Relaxed structures from a DFT study of these cases:
- HfCl4 adsorbed on a full inhibitor layer of butylamine (bound by BuNH2 → C4H10N* + ½ H2; 6.1 per nm²) on bare Cu(111)
- the reaction HfCl4 → HfCl3* + Cl* at a full inhibitor layer of butylamine (bound by BuNH2 → C4H10N* + ½ H2; 6.1 per nm²) on bare Cu(111)
- the reaction [C4H10N]* + HfCl4 → Cl* + [C4H10N]HfCl3 at a full inhibitor layer of butylamine (bound by BuNH2 → C4H10N* + ½ H2; 6.1 per nm²) on bare Cu(111)
- HfCl4 adsorbed on a full inhibitor layer of butylamine (bound by BuNH2 → C4H10N* + ½ H2; 6.1 per nm²), less one molecule per cell, on bare Cu(111)
- the reaction [C4H10N]* + HfCl4 → Cl* + [C4H10N]HfCl3 at a full inhibitor layer of butylamine (bound by BuNH2 → C4H10N* + ½ H2; 6.1 per nm²), less one molecule per cell, on bare Cu(111)

They can include metastable forms and reference structures, such as a clean host or a free molecule. Learned potentials proposed many of the starting structures, and made any amorphous part.

A slab (C36Cl4Cu108H90HfN9), relaxed in r2SCAN+rVV10 with the first 54 atoms held:
248
Lattice="13.0813 0 0 -6.5407 11.3288 0 0 0 32.5" pbc="T T F"
Cu 2.907 0 6
Cu 7.267 0 6
Cu 11.628 0 6
Cu 0.727 1.259 6
Cu 5.087 1.259 6
Cu 9.448 1.259 6
Cu -1.454 2.518 6
Cu 2.907 2.518 6
Cu 7.267 2.518 6
Cu 0.727 3.776 6
Cu 5.087 3.776 6
Cu 9.448 3.776 6
Cu -1.454 5.035 6
Cu 2.907 5.035 6
Cu 7.267 5.035 6
Cu -3.634 6.294 6
Cu 0.727 6.294 6
Cu 5.087 6.294 6
Cu -1.454 7.553 6
Cu 2.907 7.553 6
Cu 7.267 7.553 6
Cu -3.634 8.811 6
Cu 0.727 8.811 6
Cu 5.087 8.811 6
Cu -5.814 10.07 6
Cu -1.453 10.07 6
Cu 2.907 10.07 6
Cu 1.454 0 8.056
Cu 5.814 0 8.056
Cu 10.174 0 8.056
Cu -0.727 1.259 8.056
Cu 3.634 1.259 8.056
Cu 7.994 1.259 8.056
Cu 1.454 2.518 8.056
Cu 5.814 2.518 8.056
Cu 10.174 2.518 8.056
Cu -0.727 3.776 8.056
Cu 3.634 3.776 8.056
Cu 7.994 3.776 8.056
Cu -2.907 5.035 8.056
Cu 1.454 5.035 8.056
Cu 5.814 5.035 8.056
Cu -0.727 6.294 8.056
Cu 3.634 6.294 8.056
Cu 7.994 6.294 8.056
Cu -2.907 7.553 8.056
Cu 1.454 7.553 8.056
Cu 5.814 7.553 8.056
Cu -5.087 8.811 8.056
Cu -0.727 8.811 8.056
Cu 3.634 8.811 8.056
Cu -2.907 10.07 8.056
Cu 1.454 10.07 8.056
Cu 5.814 10.07 8.056
Cu 4.322 0.021 10.123
Cu 13.059 0.011 10.101
Cu 6.532 1.245 10.071
Cu 10.899 1.238 10.085
Cu 2.186 1.267 10.146
Cu 0.026 2.504 10.131
Cu 4.372 2.493 10.134
Cu 8.768 2.494 10.129
Cu 2.146 3.752 10.126
Cu 6.526 3.786 10.115
Cu 10.878 3.797 10.12
Cu -0.006 5.014 10.089
Cu 4.357 5.002 10.056
Cu 8.708 5.007 10.082
Cu -2.157 6.28 10.109
Cu 2.174 6.301 10.062
Cu 6.576 6.266 10.131
Cu -0.039 7.575 10.115
Cu 4.35 7.554 10.092
Cu 8.686 7.575 10.129
Cu -2.207 8.792 10.069
Cu 2.174 8.807 10.074
Cu 6.525 8.781 10.079
Cu 4.374 10.037 10.131
Cu -4.333 10.067 10.122
Cu 0.018 10.076 10.094
Cu 8.717 0.007 10.152
Cu -1.453 2.517 12.017
Cu 7.294 2.493 12.003
Cu 2.872 5.098 12.034
Cu 5.068 6.234 12.014
Cu 0.731 6.342 12.031
Cu 9.44 6.281 11.998
Cu 7.251 10.033 11.99
Cu -1.476 10.054 11.992
Cu 2.918 7.526 12.14
Cu 0.708 8.828 12.143
Cu 2.898 10.01 12.087
Cu 7.304 0.023 12.208
Cu 5.125 1.211 12.196
Cu 0.718 1.277 12.209
Cu 2.931 2.588 12.181
Cu 5.142 3.797 12.185
Cu -1.448 5.073 12.208
Cu -1.451 7.586 12.217
Cu -3.649 8.828 12.249
Cu 5.107 8.763 12.218
Cu 5.088 11.284 12.182
Cu 2.906 0.019 12.281
Cu 9.49 1.292 12.284
Cu 0.717 3.824 12.283
Cu 9.485 3.802 12.253
Cu 7.285 5.024 12.278
Cu 7.282 7.529 12.254
N 4.009 3.317 13.702
N 1.632 0.436 13.77
N 10.527 0.46 13.766
N 6.186 0.574 13.771
N 8.38 4.372 13.818
N -0.394 4.519 13.806
N 6.064 7.928 13.772
N -2.56 8.165 13.772
H 5.561 7.121 14.136
Cl 2.147 8.785 14.11
H -5.411 10.94 14.087
H 4.433 2.539 14.203
H 8.033 3.513 14.23
H 3.221 5.203 14.191
H -2.961 7.327 14.177
H -0.697 11.031 14.161
H 3.451 11.035 14.196
H -0.916 3.801 14.301
H 12.025 1.794 14.365
H 0.991 5.933 14.549
H 6.534 2.429 14.702
C 3.429 4.234 14.683
H 8.551 6.261 14.732
H -0.682 6.439 14.684
H -2.343 10.032 14.73
C 11.355 1.048 14.819
C -0.02 5.565 14.778
H 7.508 9.024 14.849
C 6.714 1.361 14.894
H 2.863 1.716 14.878
C 8.862 5.222 14.919
C 6.44 8.766 14.921
H -0.949 8.948 14.926
C -2.05 8.983 14.886
H 5.877 9.71 14.9
H 7.803 1.233 14.991
C 1.871 1.271 14.957
H 1.161 2.113 14.986
H 2.455 3.867 15.037
H 9.965 5.216 14.964
H 12.026 0.281 15.231
H 5.242 4.983 15.55
H 10.203 2.65 15.679
C 4.331 4.466 15.877
C 10.594 1.67 15.98
H 4.962 1.127 16.113
C 6.047 0.97 16.204
H 9.726 1.044 16.22
H 7.219 4.843 16.247
C -0.073 5.077 16.215
C -2.605 8.493 16.214
H -3.699 8.582 16.195
H -4.057 11 16.247
C 1.782 0.515 16.266
H 4.652 3.489 16.264
H 0.629 4.243 16.344
C 8.312 4.773 16.267
H 6.739 7.14 16.29
H -2.391 7.42 16.295
H 5.118 7.83 16.323
C 6.183 8.085 16.257
H 0.781 0.087 16.378
H 8.546 3.71 16.404
H -1.076 4.667 16.411
H -0.355 11.221 16.352
H 3.391 6.244 16.64
H -0.671 2.312 16.924
C 3.635 5.233 16.99
H 1.199 6.623 17.002
H -0.504 6.98 17.1
C 11.49 1.79 17.206
H 6.583 2.789 17.236
H 2.679 4.746 17.206
C 0.226 6.176 17.227
H 3.09 1.831 17.344
H 8.61 6.613 17.348
H 7.628 9.247 17.347
C 6.581 1.712 17.424
H 1.406 2.278 17.437
H -3.129 5.505 17.45
C 6.574 8.965 17.439
C -2.049 9.206 17.44
H -0.952 9.168 17.413
H 6.009 9.903 17.381
H -2.315 10.267 17.396
H 11.798 0.783 17.512
C 2.082 1.417 17.458
C 8.856 5.552 17.458
Cl 3.029 9.658 17.471
H 7.632 1.435 17.58
H 10.576 3.527 18.104
H 5.416 5.803 18.064
C 4.466 5.304 18.258
C 10.84 2.503 18.376
H 4.762 1.855 18.598
H 4.69 4.3 18.632
C 5.764 1.429 18.679
H 9.92 1.995 18.686
C 0.195 5.68 18.666
C -2.548 8.598 18.745
H 5.626 0.353 18.832
C 1.952 0.706 18.798
H 0.936 4.891 18.829
C 8.331 5.04 18.793
H 7.243 5.117 18.845
H -2.243 7.551 18.828
C 6.351 8.323 18.798
H -3.639 8.628 18.804
H 0.937 0.328 18.941
H 8.586 3.989 18.94
H -0.784 5.262 18.917
H 6.919 7.397 18.902
H 5.298 8.047 18.941
H -3.907 11.182 18.863
H 3.956 5.852 19.053
H 11.5 2.544 19.244
H 0.409 6.483 19.375
H 0.918 11.204 19.509
H 2.176 1.375 19.632
H 6.227 1.854 19.573
H 8.747 5.606 19.63
H 6.646 8.99 19.609
H -2.153 9.129 19.614
Hf 3.154 9.84 19.786
N 1.535 10.853 20.235
Cl 4.927 11.093 20.653
Cl 2.943 7.833 20.961
H -1.035 10.825 21.054
C 1.019 11.154 21.568
H 7.484 0.912 21.701
H -0.227 9.416 21.723
C -0.332 10.501 21.83
H 1.746 10.805 22.311
H -2.983 10.523 22.675
C -0.904 10.843 23.199
H 5.551 0.603 23.292
H -2.195 9.111 23.376
C -2.264 10.199 23.431
H -0.203 10.523 23.977
H -2.669 10.459 24.41

A slab (C36Cl4Cu108H90HfN9), relaxed in r2SCAN+rVV10 with the first 54 atoms held:
248
Lattice="13.0813 0 0 -6.5407 11.3288 0 0 0 32.5" pbc="T T F"
Cu 2.907 0 6
Cu 7.267 0 6
Cu 11.628 0 6
Cu 0.727 1.259 6
Cu 5.087 1.259 6
Cu 9.448 1.259 6
Cu -1.454 2.518 6
Cu 2.907 2.518 6
Cu 7.267 2.518 6
Cu 0.727 3.776 6
Cu 5.087 3.776 6
Cu 9.448 3.776 6
Cu -1.454 5.035 6
Cu 2.907 5.035 6
Cu 7.267 5.035 6
Cu -3.634 6.294 6
Cu 0.727 6.294 6
Cu 5.087 6.294 6
Cu -1.454 7.553 6
Cu 2.907 7.553 6
Cu 7.267 7.553 6
Cu -3.634 8.811 6
Cu 0.727 8.811 6
Cu 5.087 8.811 6
Cu -5.814 10.07 6
Cu -1.453 10.07 6
Cu 2.907 10.07 6
Cu 1.454 0 8.056
Cu 5.814 0 8.056
Cu 10.174 0 8.056
Cu -0.727 1.259 8.056
Cu 3.634 1.259 8.056
Cu 7.994 1.259 8.056
Cu 1.454 2.518 8.056
Cu 5.814 2.518 8.056
Cu 10.174 2.518 8.056
Cu -0.727 3.776 8.056
Cu 3.634 3.776 8.056
Cu 7.994 3.776 8.056
Cu -2.907 5.035 8.056
Cu 1.454 5.035 8.056
Cu 5.814 5.035 8.056
Cu -0.727 6.294 8.056
Cu 3.634 6.294 8.056
Cu 7.994 6.294 8.056
Cu -2.907 7.553 8.056
Cu 1.454 7.553 8.056
Cu 5.814 7.553 8.056
Cu -5.087 8.811 8.056
Cu -0.727 8.811 8.056
Cu 3.634 8.811 8.056
Cu -2.907 10.07 8.056
Cu 1.454 10.07 8.056
Cu 5.814 10.07 8.056
Cu 4.354 0.009 10.063
Cu 8.704 0.001 10.129
Cu 6.528 1.239 10.059
Cu 10.9 1.244 10.07
Cu 2.169 1.276 10.128
Cu 0.031 2.498 10.13
Cu 4.365 2.499 10.148
Cu 8.752 2.499 10.103
Cu 2.163 3.755 10.133
Cu 6.506 3.787 10.116
Cu 10.877 3.794 10.108
Cu -0.001 5.005 10.084
Cu 4.381 5.03 10.121
Cu 8.701 5.016 10.065
Cu -2.156 6.273 10.104
Cu 2.18 6.291 10.069
Cu 6.552 6.277 10.144
Cu 4.36 7.531 10.099
Cu -0.038 7.561 10.117
Cu 8.686 7.564 10.13
Cu -2.215 8.782 10.066
Cu 2.177 8.793 10.066
Cu 6.563 8.817 10.124
Cu -4.367 10.043 10.13
Cu 0.023 10.058 10.084
Cu 4.352 10.074 10.086
Cu 6.52 11.325 10.148
Cu 2.964 0.002 12.047
Cu 7.266 2.474 11.984
Cu 11.619 2.515 12.001
Cu 0.738 6.318 12.036
Cu 9.45 6.266 11.993
Cu 5.077 8.851 12.038
Cu -1.463 10.032 11.976
Cu 2.888 5.089 12.054
Cu 2.911 7.532 12.141
Cu 0.702 8.798 12.14
Cu 2.87 10.009 12.076
Cu 11.546 0.008 12.19
Cu 5.131 1.188 12.192
Cu 9.437 1.272 12.204
Cu 2.906 2.525 12.218
Cu 5.1 3.766 12.246
Cu 9.482 3.777 12.21
Cu 7.316 4.968 12.184
Cu -1.438 5.052 12.199
Cu 5.076 6.29 12.202
Cu -1.454 7.556 12.216
Cu 7.276 7.551 12.249
Cu -5.798 10.071 12.219
Cu 0.743 11.322 12.184
Cu 0.714 1.272 12.251
Cu 0.74 3.801 12.269
Cu -3.629 8.818 12.265
N 6.132 6.9 13.745
N 6.221 0.564 13.767
N 10.446 0.592 13.778
N 3.975 3.153 13.769
N 8.386 4.341 13.779
N -0.376 4.488 13.778
N -2.539 8.123 13.787
N -5.781 11.303 13.766
Cl 2.122 8.847 14.118
H 4.381 2.34 14.232
H 7.966 3.511 14.184
H 6.553 6.085 14.189
H -2.974 7.307 14.201
H -0.682 11.036 14.172
H 3.419 11.147 14.224
H 6.396 11.21 14.229
H -0.865 3.738 14.254
H 3.12 4.986 14.33
H 2.724 0.416 14.357
H 5.253 8.707 14.359
H 1.019 5.87 14.576
H 11.92 1.804 14.684
H 10.291 2.484 14.743
C 1.796 0.014 14.8
H 7.913 1.332 14.811
C 10.859 1.543 14.824
H 6.494 2.392 14.788
C 3.423 4.034 14.8
C 0.012 5.487 14.793
H 8.669 6.178 14.787
H -0.657 6.36 14.753
C 5.579 7.751 14.801
H -2.2 9.964 14.763
C 6.813 1.342 14.868
C 8.963 5.122 14.886
H 10.064 5.094 14.853
H -0.844 8.831 14.867
C -1.943 8.903 14.887
H 2.505 3.602 15.226
H 4.673 7.302 15.234
H -4.499 10.332 15.158
H 7.46 8.523 15.444
H 5.276 4.848 15.498
H 1.068 1.858 15.603
C 4.408 4.326 15.919
C 6.596 8.019 15.896
C 1.381 0.876 15.98
H 5.271 0.757 16.218
C 6.368 0.789 16.212
C 10.677 0.973 16.22
C 8.497 4.601 16.238
C -0.039 4.903 16.194
C -2.438 8.424 16.243
H 11.22 0.024 16.286
H 4.782 3.371 16.315
H 8.729 3.528 16.289
H 0.67 4.07 16.271
H -1.037 4.466 16.34
H 7.403 4.675 16.296
H 6.965 7.056 16.276
H -2.282 7.339 16.297
H -3.521 8.577 16.313
H 0.167 11.076 16.291
H 0.495 0.421 16.444
H 9.619 0.718 16.37
H 3.285 1.637 16.61
H 3.444 6.096 16.672
H 5.653 9.783 16.656
C 2.466 1.042 17.033
H -0.88 2.172 17.144
C 3.8 5.133 17.058
C 6.042 8.839 17.051
H 1.223 6.339 17.185
H -0.469 6.758 17.171
H 2.892 0.061 17.274
C 11.154 1.911 17.321
H 6.622 2.637 17.29
H 10.596 2.852 17.263
H -2.866 5.281 17.336
C 0.219 5.918 17.296
H -0.653 8.964 17.305
C 6.848 1.575 17.425
H 2.913 4.609 17.433
C 9.124 5.308 17.433
H 8.85 6.368 17.419
C -1.736 9.088 17.421
H -1.917 10.166 17.39
H 7.939 1.506 17.504
H 5.181 8.321 17.489
H -5.136 9.643 17.7
H 5.662 5.904 17.864
Cl 2.141 9.277 18.015
H 1.502 2.673 18.077
C 7.082 9.122 18.123
C 4.774 5.364 18.205
C 1.95 1.702 18.303
H 5.109 4.411 18.628
H 7.444 8.191 18.572
C 6.204 1.087 18.716
H 5.115 1.174 18.667
C 11.004 1.314 18.712
C 0.048 5.325 18.689
H 11.56 0.374 18.796
H 1.178 1.087 18.774
H 9.013 3.636 18.81
C 8.716 4.688 18.764
H -0.945 4.875 18.8
H -1.991 7.457 18.832
C -2.174 8.534 18.77
H 6.43 0.03 18.894
H 9.958 1.091 18.934
H 0.784 4.54 18.881
H 7.632 4.729 18.902
H -3.242 8.697 18.936
H 6.68 9.739 18.929
H 2.744 1.864 19.035
H 4.324 5.946 19.012
H 11.377 1.993 19.483
H 0.16 6.081 19.466
H 6.538 1.674 19.576
H 9.181 5.205 19.606
H -1.632 9.006 19.593
Hf 2.521 9.281 20.309
H 8.074 0.36 20.442
Cl 4.692 8.697 20.902
N 2.207 11.116 20.946
H 8.164 2.858 21.056
Cl 1.009 7.901 21.431
H 6.683 3.612 21.629
H 9.831 1.417 21.701
H 6.537 1.121 21.909
C 7.55 3.028 21.944
C 9.326 0.517 22.074
H 3.562 11.223 22.526
C 7.126 1.723 22.609
H 8.137 3.645 22.629
C 8.294 0.891 23.136
H 6.453 1.942 23.443
H 1.367 11.301 23.59
H 8.813 1.447 23.925

A slab (C36Cu108H90N9), relaxed in r2SCAN+rVV10 with the first 54 atoms held:
243
Lattice="13.0813 0 0 -6.5407 11.3288 0 0 0 27.5" pbc="T T F"
Cu 2.907 0 6
Cu 7.267 0 6
Cu 11.628 0 6
Cu 0.727 1.259 6
Cu 5.087 1.259 6
Cu 9.448 1.259 6
Cu -1.454 2.518 6
Cu 2.907 2.518 6
Cu 7.267 2.518 6
Cu 0.727 3.776 6
Cu 5.087 3.776 6
Cu 9.448 3.776 6
Cu -1.454 5.035 6
Cu 2.907 5.035 6
Cu 7.267 5.035 6
Cu -3.634 6.294 6
Cu 0.727 6.294 6
Cu 5.087 6.294 6
Cu -1.454 7.553 6
Cu 2.907 7.553 6
Cu 7.267 7.553 6
Cu -3.634 8.811 6
Cu 0.727 8.811 6
Cu 5.087 8.811 6
Cu -5.814 10.07 6
Cu -1.453 10.07 6
Cu 2.907 10.07 6
Cu 1.454 0 8.055
Cu 5.814 0 8.055
Cu 10.174 0 8.055
Cu -0.727 1.259 8.055
Cu 3.634 1.259 8.055
Cu 7.994 1.259 8.055
Cu 1.454 2.518 8.055
Cu 5.814 2.518 8.055
Cu 10.174 2.518 8.055
Cu -0.727 3.776 8.055
Cu 3.634 3.776 8.055
Cu 7.994 3.776 8.055
Cu -2.907 5.035 8.055
Cu 1.454 5.035 8.055
Cu 5.814 5.035 8.055
Cu -0.727 6.294 8.055
Cu 3.634 6.294 8.055
Cu 7.994 6.294 8.055
Cu -2.907 7.553 8.055
Cu 1.454 7.553 8.055
Cu 5.814 7.553 8.055
Cu -5.087 8.811 8.055
Cu -0.727 8.811 8.055
Cu 3.634 8.811 8.055
Cu -2.907 10.07 8.055
Cu 1.454 10.07 8.055
Cu 5.814 10.07 8.055
Cu 4.351 0.002 10.064
Cu 8.706 0.004 10.139
Cu 6.525 1.237 10.053
Cu 10.898 1.244 10.073
Cu 2.164 1.268 10.128
Cu 0.03 2.497 10.134
Cu 4.358 2.497 10.14
Cu 8.749 2.503 10.099
Cu 2.156 3.752 10.134
Cu 6.5 3.787 10.108
Cu 10.883 3.797 10.112
Cu 0 5.009 10.096
Cu 4.375 5.029 10.119
Cu 8.705 5.014 10.063
Cu -2.142 6.276 10.107
Cu 2.168 6.276 10.051
Cu 6.556 6.271 10.136
Cu 4.384 7.531 10.073
Cu 8.691 7.56 10.117
Cu -2.21 8.778 10.068
Cu 2.174 8.801 10.083
Cu 6.562 8.817 10.134
Cu -4.373 10.04 10.132
Cu 0.031 10.052 10.097
Cu 4.328 10.077 10.112
Cu -0.023 7.584 10.163
Cu 6.511 11.32 10.153
Cu 7.254 2.483 11.977
Cu 11.625 2.516 12.006
Cu 9.463 6.264 11.985
Cu 2.945 7.494 12.036
Cu 5.059 8.842 12.048
Cu -1.459 10.02 11.976
Cu 2.887 5.079 12.057
Cu 0.762 6.321 12.064
Cu -3.588 11.319 12.052
Cu 7.247 0.039 12.151
Cu 11.525 0.009 12.201
Cu 5.101 1.194 12.169
Cu 9.431 1.3 12.198
Cu 2.889 2.517 12.21
Cu 5.09 3.758 12.24
Cu 9.499 3.789 12.199
Cu 7.328 4.949 12.174
Cu -1.419 5.06 12.221
Cu 5.091 6.273 12.199
Cu 7.286 7.533 12.225
Cu -1.437 7.558 12.236
Cu -3.634 8.814 12.243
Cu 2.848 9.994 12.157
Cu 7.27 10.063 12.236
Cu 0.705 1.264 12.251
Cu 0.738 3.803 12.287
Cu 0.735 8.768 12.292
N 6.214 6.794 13.727
N 6.138 0.538 13.764
N 10.452 0.669 13.787
N 3.956 3.14 13.758
N 8.393 4.288 13.778
N -0.368 4.492 13.817
N -2.593 8.082 13.774
N 1.818 9.497 13.811
N -5.812 11.308 13.779
H -0.821 11.025 14.147
H 4.36 2.324 14.215
H 8.013 3.427 14.156
H 6.644 5.975 14.155
H -3.023 7.245 14.152
H 3.379 11.243 14.211
H 6.357 11.225 14.226
H -0.865 3.724 14.255
H 3.118 4.975 14.331
H 5.308 8.57 14.336
H 1.334 10.276 14.254
H 2.677 0.449 14.397
H 2.894 7.805 14.359
H 11.933 1.851 14.712
H 6.522 2.369 14.736
H 1.047 5.772 14.738
C 1.743 0.056 14.832
C 10.87 1.603 14.844
H 10.313 2.55 14.771
C 3.417 4.02 14.796
H 8.686 6.106 14.806
H -0.609 6.348 14.829
C 5.702 7.647 14.79
C 2.544 8.736 14.831
H -2.442 9.904 14.841
C 6.695 1.295 14.894
C 8.954 5.045 14.908
H 10.055 4.999 14.907
C 0.01 5.44 14.884
C -2.1 8.864 14.92
H -1 8.893 14.919
H 7.79 1.164 14.965
H 3.456 9.269 15.148
H 2.498 3.598 15.231
H -4.556 10.387 15.229
H 4.851 7.171 15.302
H 7.569 8.534 15.296
H 5.268 4.848 15.473
H 0.968 1.906 15.57
H 0.717 8.122 15.736
C 6.758 8.01 15.814
C 4.422 4.298 15.901
C 1.297 0.944 15.982
C 1.723 8.396 16.068
C 6.055 0.873 16.208
C 10.673 1.023 16.236
H 4.981 1.086 16.162
C 8.438 4.524 16.243
H 7.186 7.088 16.227
C -2.581 8.268 16.236
H 11.222 0.076 16.304
H 4.826 3.343 16.26
H 8.654 3.449 16.297
H 0.485 3.923 16.327
H -1.191 4.432 16.319
H 7.344 4.612 16.266
C -0.162 4.806 16.259
H -2.276 7.214 16.264
H -3.675 8.269 16.254
H -0.408 11.112 16.3
H 0.415 0.485 16.448
H 9.613 0.768 16.368
H 2.146 7.5 16.529
H 5.788 9.78 16.504
H 3.133 1.835 16.64
H 3.429 6.014 16.715
H 1.587 10.472 16.652
C 6.178 8.851 16.935
C 2.366 1.166 17.042
C 3.828 5.06 17.075
C 1.668 9.491 17.133
H -0.912 2.216 17.206
H 2.87 0.218 17.255
H 10.564 2.897 17.275
H -0.448 6.666 17.297
C 6.661 1.525 17.443
C 11.118 1.957 17.353
H 6.592 2.613 17.357
H -2.949 5.217 17.361
C 0.096 5.728 17.445
H 5.314 8.323 17.351
H -0.949 9.03 17.368
H 7.733 1.297 17.485
H 2.973 4.499 17.471
C 9.041 5.221 17.455
H 1.154 5.999 17.473
H 8.753 6.277 17.456
C -2.035 8.98 17.464
H -2.378 10.019 17.471
H 3.781 9.732 17.582
H 0.761 9.376 17.73
H -5.047 9.696 17.682
H 5.694 5.878 17.817
H 1.308 2.698 18.136
C 7.152 9.17 18.056
C 2.851 9.483 18.087
C 4.833 5.314 18.189
C 1.81 1.749 18.332
H 7.491 8.251 18.54
H 2.969 8.494 18.54
H 5.206 4.37 18.596
C 5.991 1.069 18.732
H 4.923 1.303 18.718
C 10.934 1.374 18.746
H 1.076 1.076 18.782
H 8.942 3.532 18.816
C 8.64 4.582 18.778
H -1.353 4.84 18.808
C -0.296 5.12 18.786
H -2.065 7.266 18.794
C -2.39 8.308 18.784
H 6.69 9.796 18.824
H 11.484 0.436 18.856
H 7.558 4.618 18.921
H 2.711 10.205 18.894
H -0.454 11.317 18.863
H 9.881 1.161 18.951
H 0.282 4.22 19.003
H 4.394 5.881 19.013
H -3.465 8.318 18.961
H 2.594 1.936 19.07
H 11.29 2.065 19.513
H 6.429 1.554 19.607
H 9.105 5.094 19.624
H -0.123 5.826 19.602
H -1.911 8.814 19.625
